Relaxed structures: Fd-3m ZnGa2O4(110) on P-4m2 AlGaAs2(112) [zincblende (110)]

1 cell of ZnGa2O4(110) on 1 of AlGaAs2(112), with [1-10] along [1-10]; the film is strained by −3.8% and −4.0% in the plane and +3.4% along its normal. The learned potential PET-MAD placed the film on the substrate, for up to three pairs of terminations. DFT then relaxed up to 6 Å on each side of the interface, with the rest of the substrate held and the rest of the film rigid, and the same atoms of each slab alone.

The interface (11 Al, 22 As, 39 Ga, 56 O and 14 Zn atoms), relaxed in r2SCAN+rVV10:
142
Lattice="5.6511 0 0 0 8.0066 0 0 0 57.6" pbc="T T F"
As 4.044 1.961 7.185
As 4.072 5.956 7.194
Ga 5.232 3.949 7.87
Al 5.232 7.971 7.859
Ga 2.84 1.949 9.343
Al 2.84 5.964 9.318
As 1.424 3.96 9.443
As 1.417 7.957 9.429
As 4.22 1.963 11.41
Al 5.641 3.962 11.439
As 4.205 5.951 11.391
Ga 5.63 7.954 11.437
Al 2.825 1.95 13.419
As 1.413 3.95 13.417
Ga 2.825 5.953 13.419
As 1.413 7.957 13.421
As 4.238 1.955 15.419
Ga 0 3.959 15.421
As 4.238 5.963 15.423
Al 0 7.962 15.421
Ga 2.825 1.965 17.422
As 1.413 3.969 17.424
Al 2.825 5.968 17.422
As 1.413 7.968 17.42
As 4.238 1.974 19.426
Al 0 3.974 19.424
As 4.238 5.973 19.422
Ga 0 7.977 19.424
Al 2.825 1.98 21.425
As 1.413 3.979 21.423
Ga 2.825 5.983 21.425
As 1.413 7.987 21.428
As 4.233 1.965 23.429
Ga 5.641 3.971 23.411
Al 5.646 7.972 23.418
As 4.224 5.975 23.455
As 1.382 3.939 25.414
As 1.437 7.962 25.407
Ga 2.858 1.979 25.468
Al 2.811 5.924 25.471
Ga 5.462 0.186 27.186
Al 5.547 3.91 27.357
As 3.998 2.002 27.623
As 4.128 5.954 27.588
O 0.972 4.377 28.722
O 0.876 0.095 28.942
Ga 0.864 6.172 29.045
Zn 3.75 5.26 30.227
Ga 2.301 0.391 30.395
O 2.461 2.203 30.436
Zn 0.973 3.344 30.376
O 2.231 6.436 30.375
Ga 5.251 0.388 30.477
O 5.12 2.212 30.472
O 5.285 6.41 30.488
O 3.762 0.341 31.662
O 0.974 0.228 31.795
Ga 3.772 2.362 31.794
O 3.774 4.294 31.969
O 0.963 4.41 32.039
Ga 0.963 6.328 31.958
Zn 0.956 1.302 33.427
O 2.52 2.388 33.39
O 5.042 2.389 33.389
Ga 2.377 4.316 33.388
Ga 5.187 4.318 33.379
O 2.253 6.267 33.418
O 5.317 6.268 33.426
Zn 3.784 7.418 33.385
O 3.784 4.252 34.755
O 0.958 4.398 34.756
Ga 3.784 2.323 34.909
Ga 0.958 6.327 34.907
O 0.958 0.25 35.061
O 3.783 0.393 35.061
Ga 2.37 0.322 36.43
Ga 5.197 0.321 36.43
O 2.502 2.263 36.429
O 5.065 2.262 36.429
Zn 0.958 3.401 36.43
Zn 3.783 5.25 36.428
O 2.239 6.387 36.43
O 5.327 6.386 36.43
O 0.958 0.249 37.798
O 3.784 0.394 37.798
Ga 3.784 2.324 37.95
Ga 0.958 6.326 37.952
O 3.784 4.253 38.104
O 0.958 4.396 38.104
Zn 0.957 1.246 39.471
O 2.502 2.383 39.472
O 5.064 2.384 39.472
Ga 2.371 4.324 39.473
Ga 5.196 4.325 39.473
O 2.24 6.265 39.472
O 5.328 6.267 39.472
Zn 3.784 7.404 39.473
O 3.784 4.252 40.84
O 0.958 4.398 40.841
Ga 3.784 2.323 40.994
Ga 0.958 6.327 40.992
O 0.958 0.25 41.147
O 3.783 0.393 41.146
Ga 2.37 0.322 42.515
Ga 5.197 0.321 42.515
O 2.502 2.263 42.514
O 5.065 2.262 42.515
Zn 0.958 3.401 42.515
Zn 3.783 5.25 42.514
O 2.239 6.387 42.515
O 5.327 6.386 42.515
O 0.958 0.249 43.883
O 3.784 0.394 43.884
Ga 3.784 2.324 44.035
Ga 0.958 6.326 44.037
O 3.784 4.253 44.189
O 0.958 4.396 44.189
Zn 0.957 1.308 45.507
O 2.26 6.268 45.536
O 5.307 6.268 45.537
O 2.524 2.378 45.56
O 5.042 2.379 45.561
Ga 2.354 4.3 45.553
Ga 5.213 4.301 45.552
Zn 3.784 7.447 45.57
O 3.784 4.252 46.884
O 0.958 4.424 46.95
Ga 0.958 6.326 47
O 0.957 0.222 47.126
Ga 3.784 2.361 47.186
O 3.786 0.381 47.312
Zn 3.784 5.391 48.329
Ga 2.27 0.452 48.517
Ga 5.299 0.452 48.52
O 2.449 2.263 48.55
O 5.12 2.262 48.551
O 2.301 6.485 48.558
O 5.268 6.484 48.56
Zn 0.959 3.419 48.941
Ga 0.961 6.279 49.928
O 0.959 0.148 49.956
O 0.96 4.612 50.415

The strained slab of Fd-3m ZnGa2O4(110) alone (28 Ga, 56 O and 14 Zn atoms), relaxed in r2SCAN+rVV10:
98
Lattice="5.6511 0 0 0 8.0066 0 0 0 35.84" pbc="T T F"
O 0.954 4.592 6.99
O 0.953 0.128 7.435
Ga 0.953 6.261 7.465
Zn 0.953 3.417 8.478
O 2.294 6.459 8.834
O 5.263 6.459 8.833
Ga 2.264 0.437 8.87
Ga 5.293 0.437 8.87
O 2.44 2.249 8.851
O 5.117 2.249 8.851
Zn 3.778 5.363 9.049
O 3.778 0.363 10.076
Ga 3.778 2.345 10.208
O 0.953 0.206 10.258
O 0.952 4.403 10.444
Ga 0.953 6.308 10.389
O 3.778 4.238 10.508
O 2.517 2.359 11.834
O 5.039 2.359 11.834
Ga 2.35 4.281 11.841
Ga 5.206 4.282 11.842
Zn 3.778 7.425 11.821
Zn 0.952 1.283 11.88
O 2.251 6.249 11.855
O 5.305 6.249 11.855
O 3.778 4.233 13.203
O 0.952 4.378 13.204
Ga 3.778 2.304 13.357
Ga 0.953 6.308 13.355
O 0.952 0.231 13.509
O 3.778 0.374 13.509
Ga 2.364 0.303 14.878
Ga 5.191 0.301 14.878
O 2.497 2.244 14.877
O 5.06 2.243 14.878
Zn 0.952 3.382 14.878
Zn 3.777 5.23 14.877
O 2.233 6.368 14.878
O 5.322 6.367 14.878
O 0.952 0.23 16.246
O 3.778 0.375 16.247
Ga 3.778 2.304 16.398
Ga 0.952 6.307 16.4
O 3.778 4.234 16.552
O 0.952 4.377 16.552
Zn 0.951 1.227 17.919
O 2.496 2.364 17.92
O 5.059 2.365 17.92
Ga 2.365 4.305 17.921
Ga 5.19 4.306 17.921
O 2.234 6.246 17.92
O 5.322 6.247 17.92
Zn 3.778 7.385 17.921
O 3.778 4.233 19.288
O 0.952 4.378 19.289
Ga 3.778 2.304 19.443
Ga 0.953 6.308 19.441
O 0.952 0.231 19.595
O 3.778 0.374 19.594
Ga 2.364 0.303 20.963
Ga 5.191 0.301 20.963
O 2.497 2.244 20.962
O 5.06 2.243 20.963
Zn 0.952 3.382 20.963
Zn 3.777 5.23 20.962
O 2.233 6.368 20.963
O 5.322 6.367 20.963
O 0.952 0.23 22.331
O 3.778 0.375 22.332
Ga 3.778 2.304 22.483
Ga 0.952 6.307 22.485
O 3.778 4.234 22.637
O 0.952 4.377 22.637
Zn 0.951 1.289 23.956
O 2.518 2.359 24.009
O 5.037 2.359 24.009
Ga 2.348 4.281 24.001
Ga 5.207 4.281 24.001
O 2.254 6.248 23.984
O 5.301 6.248 23.985
Zn 3.778 7.428 24.018
O 3.778 4.233 25.332
O 0.952 4.405 25.398
Ga 0.952 6.306 25.448
O 0.952 0.203 25.575
Ga 3.778 2.342 25.634
O 3.78 0.362 25.76
Zn 3.778 5.372 26.777
Ga 2.264 0.433 26.965
Ga 5.293 0.432 26.968
O 2.443 2.243 26.998
O 5.114 2.243 27
O 2.296 6.466 27.006
O 5.262 6.464 27.008
Zn 0.953 3.4 27.389
O 0.953 0.129 28.404
Ga 0.955 6.26 28.377
O 0.954 4.593 28.863
